Relaxed crystal structures

HfO(CO3) (P-6m2), relaxed in r2SCAN+rVV10:
{"group": "P-6m2", "cell": {"a": 4.713, "c": 3.924}, "sites": [["Hf", "1a", 0, 0, 0], ["C", "1c", "1/3", "2/3", 0], ["O", "1b", 0, 0, 0.5], ["O", "3j", 0.4889, 0.5111, 0]]}

HfO(CO3) (I41/amd), relaxed in r2SCAN+rVV10:
{"group": "I4_1/amd", "origin": 2, "cell": {"a": 6.362, "c": 5.432}, "sites": [["Hf", "4a", 0, 0.75, 0.125], ["C", "4b", 0, 0.25, 0.375], ["O", "16h", 0, 0.0788, 0.2146]]}

HfO(CO3) (P21/c), relaxed in r2SCAN+rVV10:
{"group": "P2_1/c", "cell": {"a": 3.996, "b": 8.5, "c": 9.163, "beta": 112.05}, "sites": [["Hf", "4e", 0.7746, 0.1471, 0.0186], ["O", "4e", 0.2671, 0.1036, 0.0039], ["O", "4e", 1.0566, 0.0756, 0.2556], ["O", "4e", 0.3694, 0.8656, 0.2254], ["C", "4e", 0.2123, 0.9436, 0.3024], ["O", "4e", 0.2098, 0.8829, 0.4305]]}

HfO(CO3) (P-1), relaxed in r2SCAN+rVV10:
{"group": "P-1", "cell": {"a": 5.073, "b": 5.194, "c": 34.044, "alpha": 87.34, "beta": 89.36, "gamma": 89.8}, "sites": [["Hf", "2i", 0.24, 0.0323, 0.0318], ["Hf", "2i", 0.6722, 0.5275, 0.0443], ["Hf", "2i", 0.1539, 0.4287, 0.1081], ["Hf", "2i", 0.5847, 0.9206, 0.1207], ["Hf", "2i", 0.0532, 0.0039, 0.1849], ["Hf", "2i", 0.512, 0.473, 0.1953], ["O", "2i", 0.5504, 0.2582, 0.0029], ["O", "2i", 0.895, 0.8377, 0.0253], ["O", "2i", 0.0185, 0.3311, 0.0509], ["O", "2i", 0.3617, 0.7372, 0.0733], ["O", "2i", 0.4643, 0.2168, 0.0792], ["O", "2i", 0.8073, 0.6236, 0.1014], ["O", "2i", 0.934, 0.1148, 0.1268], ["O", "2i", 0.28, 0.6944, 0.1498], ["O", "2i", 0.3778, 0.2144, 0.1553], ["O", "2i", 0.7303, 0.79, 0.1774], ["O", "2i", 0.8544, 0.3057, 0.2008], ["O", "2i", 0.2824, 0.7493, 0.2269], ["O", "2i", 0.3356, 0.1634, 0.2314], ["O", "2i", 0.6358, 0.8879, 0.2594], ["C", "2i", 0.4348, 0.9349, 0.2419], ["C", "2i", 0.0206, 0.0485, 0.3268], ["O", "2i", -0.0804, 0.2014, 0.3457], ["O", "2i", 0.1218, 0.8959, 0.3079], ["C", "2i", 0.5259, 0.5508, 0.3268], ["O", "2i", 0.6155, 0.6939, 0.3481], ["O", "2i", 0.4369, 0.4068, 0.3055], ["C", "2i", 0.0082, 0.5271, 0.4137], ["O", "2i", -0.097, 0.3703, 0.4335], ["O", "2i", 0.1134, 0.6838, 0.3939], ["C", "2i", 0.5096, 0.0268, 0.4135], ["O", "2i", 0.6097, 0.873, 0.4342], ["O", "2i", 0.4097, 0.1806, 0.3928], ["C", "1b", 0, 0, 0.5], ["O", "2i", 0.1063, 0.8572, 0.4799], ["C", "1h", 0.5, 0.5, 0.5], ["O", "2i", 0.3981, 0.3589, 0.4796]]}

HfO(CO3) (P-1), relaxed in r2SCAN+rVV10:
{"group": "P-1", "cell": {"a": 5.168, "b": 5.3, "c": 32.548, "alpha": 91.92, "beta": 81.4, "gamma": 90.12}, "sites": [["Hf", "2i", 0.5106, 0.2631, 0.0346], ["Hf", "2i", 0.9252, 0.7639, 0.0352], ["Hf", "2i", -0.0736, 0.1148, 0.1217], ["Hf", "2i", 0.3392, 0.6054, 0.1211], ["Hf", "2i", 0.3716, 0.1226, 0.1902], ["Hf", "2i", 0.7711, 0.6623, 0.1933], ["O", "2i", 0.2499, 0.0148, 0.008], ["O", "2i", 0.234, 0.5146, 0.0086], ["O", "2i", 0.7707, 0.1035, 0.0674], ["O", "2i", 0.6049, 0.5982, 0.0672], ["O", "2i", 0.2503, 0.27, 0.0888], ["O", "2i", 0.0843, 0.7757, 0.0892], ["O", "2i", 0.611, 0.3574, 0.1506], ["O", "2i", 0.6051, 0.853, 0.1457], ["O", "2i", 0.0998, 0.8873, 0.1652], ["O", "2i", 0.0801, 0.3922, 0.1635], ["O", "2i", 0.6223, 0.9762, 0.2207], ["O", "2i", 0.4093, 0.5005, 0.2232], ["O", "2i", 0.1058, 0.2321, 0.2456], ["O", "2i", -0.0045, 0.639, 0.2428], ["C", "2i", 0.1627, 0.4622, 0.2398], ["C", "2i", 0.171, -0.0317, 0.3237], ["O", "2i", 1.0321, 0.1159, 0.3427], ["O", "2i", 0.3092, 0.8205, 0.3047], ["C", "2i", 0.6614, 0.4684, 0.3236], ["O", "2i", 0.7667, 0.6104, 0.3434], ["O", "2i", 0.5582, 0.3269, 0.3035], ["C", "2i", 0.0833, 0.4815, 0.4118], ["O", "2i", 0.9451, 0.3482, 0.4324], ["O", "2i", 0.2216, 0.6149, 0.3913], ["C", "2i", 0.5839, -0.0183, 0.4116], ["O", "2i", 0.6822, 0.8489, 0.4323], ["O", "2i", 0.4855, 0.1147, 0.3909], ["C", "1b", 0, 0, 0.5], ["O", "2i", 0.1379, 0.8592, 0.4793], ["C", "1h", 0.5, 0.5, 0.5], ["O", "2i", 0.4011, 0.3593, 0.4792]]}

HfO(CO3) (P-62m), relaxed in r2SCAN+rVV10:
{"group": "P-62m", "cell": {"a": 8.582, "c": 3.872}, "sites": [["Hf", "3f", 0.3828, 0, 0], ["O", "3g", 0.4188, 0, 0.5], ["C", "1a", 0, 0, 0], ["O", "3f", 0.148, 0, 0], ["C", "2c", "1/3", "2/3", 0], ["O", "6j", 0.7978, 0.4955, 0]]}

HfO(CO3) (P-1), relaxed in r2SCAN+rVV10:
{"group": "P-1", "cell": {"a": 3.584, "b": 3.64, "c": 9.757, "alpha": 89.86, "beta": 90.37, "gamma": 88.35}, "sites": [["Hf", "2i", 0.7706, 0.7668, 0.1282], ["O", "2i", 0.26, 0.7433, 0.0033], ["O", "2i", 0.2934, 0.8507, 0.2567], ["O", "2i", 0.8671, 0.2797, 0.2467], ["C", "2i", 0.1541, 0.1428, 0.3283], ["O", "2i", 0.2509, 0.2536, 0.4353]]}

HfO(CO3) (P-1), relaxed in r2SCAN+rVV10:
{"group": "P-1", "cell": {"a": 5.237, "b": 4.896, "c": 36.601, "alpha": 86.65, "beta": 88.03, "gamma": 89.17}, "sites": [["Hf", "2i", 0.7434, -0.0137, 0.0279], ["Hf", "2i", 0.2368, 0.478, 0.0506], ["Hf", "2i", 0.7239, 0.4526, 0.1056], ["Hf", "2i", 0.2094, -0.0514, 0.1289], ["Hf", "2i", 0.6917, 0.899, 0.183], ["Hf", "2i", 0.2168, 0.4328, 0.2095], ["O", "2i", 0.4166, 0.2163, 0.0169], ["O", "2i", 0.0745, 0.7661, 0.0163], ["O", "2i", 0.5609, 0.696, 0.0608], ["O", "2i", 0.9089, 0.2453, 0.0617], ["O", "2i", 0.3979, 0.2344, 0.0956], ["O", "2i", 0.05, 0.6884, 0.0947], ["O", "2i", 0.5399, 0.7182, 0.1382], ["O", "2i", 0.8805, 0.1656, 0.1406], ["O", "2i", 0.3711, 0.1464, 0.1752], ["O", "2i", 0.0344, 0.686, 0.1722], ["O", "2i", 0.5358, 0.6099, 0.2146], ["O", "2i", 0.8995, 0.1092, 0.2217], ["O", "2i", 0.0484, 0.712, 0.2473], ["O", "2i", 0.2462, 0.1132, 0.253], ["C", "2i", 0.0676, -0.0326, 0.2424], ["C", "2i", 0.0304, 0.072, 0.3321], ["O", "2i", 0.1933, 0.1331, 0.3506], ["O", "2i", 0.8668, 1.0123, 0.3136], ["C", "2i", 0.5406, 0.5635, 0.3315], ["O", "2i", 0.6905, 0.4882, 0.3526], ["O", "2i", 0.3914, 0.6377, 0.3103], ["C", "2i", 0.5224, 0.0372, 0.4166], ["O", "2i", 0.3615, 0.1157, 0.436], ["O", "2i", 0.6833, 0.959, 0.3971], ["C", "2i", 0.0216, 0.5325, 0.4164], ["O", "2i", 0.8641, 0.4372, 0.4361], ["O", "2i", 0.1791, 0.6274, 0.3968], ["C", "1b", 0, 0, 0.5], ["O", "2i", 0.8515, 0.9151, 0.4809], ["C", "1h", 0.5, 0.5, 0.5], ["O", "2i", 0.3531, 0.6002, 0.4802]]}

HfO(CO3) (P-1), relaxed in r2SCAN+rVV10:
{"group": "P-1", "cell": {"a": 3.938, "b": 5.578, "c": 7.177, "alpha": 92.2, "beta": 85.9, "gamma": 62.74}, "sites": [["Hf", "2i", 0.6644, 0.1678, 0.8687], ["O", "2i", 0.1762, 0.1401, 0.9407], ["O", "2i", 0.5119, 0.4015, 0.1538], ["O", "2i", 0.0028, 0.1643, 0.3253], ["C", "2i", 0.7347, 0.3879, 0.288], ["O", "2i", 0.6583, 0.6186, 0.3637]]}

HfO(CO3) (P21/c), no spin, relaxed in r2SCAN+rVV10:
{"group": "P2_1/c", "cell": {"a": 7.205, "b": 3.92, "c": 9.968, "beta": 92.6}, "sites": [["Hf", "4e", 0.869, 0.9288, 0.3375], ["O", "4e", 0.9394, 0.4328, 0.3213], ["O", "4e", 0.1506, 0.9665, 0.4462], ["O", "4e", 0.3206, 0.337, 0.3274], ["C", "4e", 0.286, 0.1954, 0.4372], ["O", "4e", 0.3652, 0.2606, 0.5509]]}

HfO(CO3) (P1), relaxed in r2SCAN+rVV10:
{"group": "P1", "cell": {"a": 3.809, "b": 5.147, "c": 49.799, "alpha": 90.01, "beta": 91.26, "gamma": 89.29}, "sites": [["Hf", "1a", 0.25, 0.753, 0], ["O", "1a", 0.7558, 0.9354, 0], ["O", "1a", 0.9105, 0.4216, 0], ["Hf", "1a", 0.7587, 0.2271, 0.0341], ["O", "1a", 0.2663, 0.0454, 0.0341], ["O", "1a", 0.4192, 0.5588, 0.0341], ["Hf", "1a", 0.2694, 0.7529, 0.0683], ["O", "1a", 0.7754, 0.9352, 0.0682], ["O", "1a", 0.9304, 0.4213, 0.0682], ["Hf", "1a", 0.7786, 0.2264, 0.1023], ["O", "1a", 0.2863, 0.0446, 0.1024], ["O", "1a", 0.4387, 0.5584, 0.1023], ["Hf", "1a", 0.2928, 0.7501, 0.1367], ["O", "1a", 0.7974, 0.9364, 0.1365], ["O", "1a", 0.9459, 0.4249, 0.1363], ["Hf", "1a", 0.7981, 0.2237, 0.1702], ["O", "1a", 0.3079, 0.0548, 0.1688], ["O", "1a", 0.4554, 0.5561, 0.1716], ["Hf", "1a", 0.3135, 0.7883, 0.2042], ["O", "1a", 0.8193, 0.9151, 0.1987], ["O", "1a", 1.0091, 0.4085, 0.207], ["O", "1a", 0.3191, 0.11, 0.2317], ["C", "1a", 0.2373, 0.3402, 0.2266], ["O", "1a", 0.3865, 0.5355, 0.2377], ["Hf", "1a", 0.739, 0.2271, 0.9659], ["O", "1a", 0.2466, 0.0455, 0.9659], ["O", "1a", 0.3995, 0.5588, 0.9659], ["Hf", "1a", 0.23, 0.7529, 0.9317], ["O", "1a", 0.736, 0.9352, 0.9318], ["O", "1a", 0.891, 0.4213, 0.9318], ["Hf", "1a", 0.7196, 0.2264, 0.8977], ["O", "1a", 0.2272, 0.0446, 0.8976], ["O", "1a", 0.3796, 0.5585, 0.8977], ["Hf", "1a", 0.2139, 0.7501, 0.8633], ["O", "1a", 0.7186, 0.9364, 0.8635], ["O", "1a", 0.8673, 0.4249, 0.8637], ["Hf", "1a", 0.6998, 0.2237, 0.8298], ["O", "1a", 0.2104, 0.0549, 0.8312], ["O", "1a", 0.3564, 0.5563, 0.8284], ["Hf", "1a", 0.1958, 0.7885, 0.7957], ["O", "1a", 0.7045, 0.9154, 0.8012], ["O", "1a", 0.8896, 0.4085, 0.793], ["O", "1a", 0.1843, 0.1102, 0.7683], ["C", "1a", 0.1059, 0.3405, 0.7735], ["O", "1a", 0.248, 0.5359, 0.7623], ["C", "1a", 0.6754, 0.8466, 0.2847], ["O", "1a", 0.8656, 0.858, 0.2669], ["O", "1a", 0.4857, 0.8363, 0.3026], ["C", "1a", 0.2299, 0.3427, 0.3231], ["O", "1a", 1.038, 0.3433, 0.3047], ["O", "1a", 0.4227, 0.3418, 0.3415], ["C", "1a", 0.746, 0.844, 0.3683], ["O", "1a", 0.9348, 0.8429, 0.3503], ["O", "1a", 0.5576, 0.8451, 0.3863], ["C", "1a", 0.2615, 0.3437, 0.4115], ["O", "1a", 0.0637, 0.3454, 0.3934], ["O", "1a", 0.4595, 0.3419, 0.4296], ["C", "1a", 0.7749, 0.8437, 0.4552], ["O", "1a", -0.0373, 0.8419, 0.4371], ["O", "1a", 0.5872, 0.8454, 0.4732], ["C", "1a", 0.2876, 0.3437, 0.4988], ["O", "1a", 0.0895, 0.3454, 0.4807], ["O", "1a", 0.4857, 0.342, 0.5168], ["C", "1a", 0.8004, 0.8438, 0.5424], ["O", "1a", -0.0119, 0.8419, 0.5243], ["O", "1a", 0.6126, 0.8456, 0.5604], ["C", "1a", 0.3136, 0.3439, 0.586], ["O", "1a", 0.1157, 0.3456, 0.568], ["O", "1a", 0.5115, 0.3421, 0.6041], ["C", "1a", 0.8287, 0.8444, 0.6293], ["O", "1a", 0.017, 0.8422, 0.6113], ["O", "1a", 0.6401, 0.8465, 0.6473], ["C", "1a", 0.3448, 0.3451, 0.6743], ["O", "1a", 0.1517, 0.3468, 0.656], ["O", "1a", 0.5369, 0.3434, 0.6928], ["C", "1a", -0.1035, 0.8489, 0.7135], ["O", "1a", 0.0839, 0.8431, 0.6954], ["O", "1a", 0.7089, 0.8552, 0.7315]]}

HfO(CO3) (P21), relaxed in r2SCAN+rVV10:
{"group": "P2_1", "cell": {"a": 7.786, "b": 5.136, "c": 22.175, "beta": 92.63}, "sites": [["Hf", "2a", 0.1542, 0.0135, 0.0362], ["Hf", "2a", 0.6019, 0.953, 0.0408], ["Hf", "2a", 0.4151, 0.4699, 0.1186], ["Hf", "2a", 0.9226, 0.4639, 0.1118], ["Hf", "2a", 0.6812, 0.04, 0.1902], ["Hf", "2a", 0.1805, 0.0377, 0.1894], ["O", "2a", 0.9361, 0.2508, 0.0305], ["O", "2a", 0.8122, 0.7165, 0.0492], ["O", "2a", 0.3864, 0.219, 0.0425], ["O", "2a", 0.3752, 0.7201, 0.0321], ["O", "2a", 0.5618, 0.7973, 0.1265], ["O", "2a", 0.6621, 0.2827, 0.1069], ["O", "2a", 0.1669, 0.3037, 0.1154], ["O", "2a", 0.1122, 0.7962, 0.1127], ["O", "2a", 0.9219, 0.1469, 0.1733], ["O", "2a", 0.427, 0.181, 0.1832], ["O", "2a", 0.8255, 0.6479, 0.1912], ["O", "2a", 0.7063, 0.3553, 0.2533], ["C", "2a", 0.7367, 0.5866, 0.2391], ["O", "2a", 0.6744, 0.7835, 0.2652], ["O", "2a", 0.3187, 0.6645, 0.2029], ["O", "2a", 0.1675, 0.357, 0.251], ["C", "2a", 0.1995, 0.5919, 0.2409], ["O", "2a", 0.1148, 0.7826, 0.2612], ["C", "2a", 0.4, 0.2229, 0.3541], ["O", "2a", 0.3946, 0.4095, 0.3835], ["O", "2a", 0.4056, 0.0383, 0.3241], ["C", "2a", 0.873, 0.2684, 0.3699], ["O", "2a", 0.9764, 0.4252, 0.3616], ["O", "2a", 0.7684, 0.1122, 0.3774], ["C", "2a", 0.1312, 0.7682, 0.4507], ["O", "2a", 0.1323, 0.9359, 0.4157], ["O", "2a", 0.1305, 0.6008, 0.4858], ["C", "2a", 0.6222, 0.7564, 0.4562], ["O", "2a", 0.7371, 0.6153, 0.4516], ["O", "2a", 0.5068, 0.897, 0.4608]]}

HfO(CO3) (P21/c), no spin, relaxed in r2SCAN+rVV10:
{"group": "P2_1/c", "cell": {"a": 3.963, "b": 10.894, "c": 6.401, "beta": 78.33}, "sites": [["Hf", "4e", 0.8196, 0.9832, 0.2918], ["O", "4e", 0.707, 0.0154, 0.6289], ["O", "4e", 0.1403, 0.1016, 0.0141], ["O", "4e", 0.7997, 0.1825, 0.2877], ["C", "4e", 0.0512, 0.2014, 0.1334], ["O", "4e", 0.2173, 0.2985, 0.0975]]}

HfO(CO3) (P1), relaxed in r2SCAN+rVV10:
{"group": "P1", "cell": {"a": 3.815, "b": 5.317, "c": 50.537, "alpha": 88.86, "beta": 91.26, "gamma": 100.86}, "sites": [["Hf", "1a", 0.17, 0.769, 0], ["O", "1a", 0.726, 0.938, 0], ["O", "1a", 0.754, 0.4304, 0], ["Hf", "1a", 0.8173, 0.2303, 0.0341], ["O", "1a", 0.2613, 0.0614, 0.0341], ["O", "1a", 0.233, 0.569, 0.0341], ["Hf", "1a", 0.187, 0.7584, 0.0682], ["O", "1a", 0.7428, 0.927, 0.0681], ["O", "1a", 0.7712, 0.4198, 0.0682], ["Hf", "1a", 0.8336, 0.2191, 0.1022], ["O", "1a", 0.2779, 0.05, 0.1022], ["O", "1a", 0.2499, 0.5581, 0.1023], ["Hf", "1a", 0.202, 0.7451, 0.1365], ["O", "1a", 0.7619, 0.9167, 0.1365], ["O", "1a", 0.7854, 0.407, 0.1362], ["Hf", "1a", 0.8569, 0.2003, 0.1702], ["O", "1a", 0.3064, 0.0532, 0.1694], ["O", "1a", 0.2362, 0.5526, 0.1713], ["Hf", "1a", 0.2344, 0.7646, 0.2051], ["O", "1a", 0.761, 0.866, 0.1972], ["O", "1a", 0.9349, 0.3557, 0.2102], ["O", "1a", 0.2837, 0.1005, 0.2298], ["C", "1a", 0.1939, 0.3143, 0.227], ["O", "1a", 0.3561, 0.5218, 0.2376], ["Hf", "1a", 0.8003, 0.2409, 0.9659], ["O", "1a", 0.2442, 0.072, 0.9659], ["O", "1a", 0.2159, 0.5796, 0.9659], ["Hf", "1a", 0.1529, 0.7796, 0.9318], ["O", "1a", 0.7087, 0.9482, 0.9319], ["O", "1a", 0.7371, 0.441, 0.9318], ["Hf", "1a", 0.7825, 0.251, 0.8978], ["O", "1a", 0.2268, 0.0818, 0.8978], ["O", "1a", 0.1987, 0.5899, 0.8977], ["Hf", "1a", 0.1337, 0.7876, 0.8635], ["O", "1a", 0.6936, 0.9592, 0.8635], ["O", "1a", 0.7173, 0.4494, 0.8638], ["Hf", "1a", 0.7718, 0.2533, 0.8298], ["O", "1a", 0.2217, 0.106, 0.8305], ["O", "1a", 0.1504, 0.606, 0.8287], ["Hf", "1a", 0.1315, 0.8283, 0.7949], ["O", "1a", 0.6623, 0.9274, 0.8027], ["O", "1a", 0.8305, 0.4209, 0.7898], ["O", "1a", 0.1703, 0.1722, 0.7702], ["C", "1a", 0.0814, 0.385, 0.773], ["O", "1a", 0.2374, 0.596, 0.7624], ["C", "1a", 0.6081, 0.9216, 0.2873], ["O", "1a", 0.7931, 0.9138, 0.2696], ["O", "1a", 0.4233, 0.9285, 0.3051], ["C", "1a", 0.2253, 0.4055, 0.3248], ["O", "1a", 1.0336, 0.3865, 0.3065], ["O", "1a", 0.4192, 0.4263, 0.343], ["C", "1a", 0.7077, 0.9058, 0.3697], ["O", "1a", 0.9006, 0.9363, 0.352], ["O", "1a", 0.5149, 0.8748, 0.3874], ["C", "1a", 0.2366, 0.3923, 0.4128], ["O", "1a", 1.0358, 0.3663, 0.395], ["O", "1a", 0.4376, 0.4184, 0.4306], ["C", "1a", 0.7453, 0.8859, 0.4564], ["O", "1a", 0.9374, 0.9182, 0.4386], ["O", "1a", 0.5533, 0.8535, 0.4741], ["C", "1a", 0.2549, 0.3799, 0.5002], ["O", "1a", 0.0542, 0.3527, 0.4824], ["O", "1a", 0.4556, 0.4071, 0.5179], ["C", "1a", 0.7637, 0.8742, 0.544], ["O", "1a", 0.9556, 0.9066, 0.5262], ["O", "1a", 0.5717, 0.8418, 0.5617], ["C", "1a", 0.2752, 0.3664, 0.5875], ["O", "1a", 0.0742, 0.3405, 0.5698], ["O", "1a", 0.4761, 0.3921, 0.6053], ["C", "1a", 0.8028, 0.8548, 0.6306], ["O", "1a", -0.0047, 0.8837, 0.6129], ["O", "1a", 0.6103, 0.8264, 0.6483], ["C", "1a", 0.2767, 0.3533, 0.6753], ["O", "1a", 0.0863, 0.3383, 0.657], ["O", "1a", 0.4643, 0.3653, 0.6939], ["C", "1a", 0.9137, 0.8619, 0.7121], ["O", "1a", 0.0847, 0.8112, 0.6949], ["O", "1a", 0.7432, 0.9158, 0.729]]}

HfO(CO3) (Pbca), relaxed in r2SCAN+rVV10:
{"group": "Pbca", "cell": {"a": 6.719, "b": 10.829, "c": 6.855}, "sites": [["Hf", "8c", 0.1441, 0.0544, 0.173], ["C", "8c", 0.008, 0.6729, 0.9261], ["O", "8c", 0.0534, 0.6163, 0.0914], ["O", "8c", 0.074, 0.6302, 0.769], ["O", "8c", 0.1048, 0.234, 0.0659], ["O", "8c", 0.1628, 0.535, 0.4104]]}
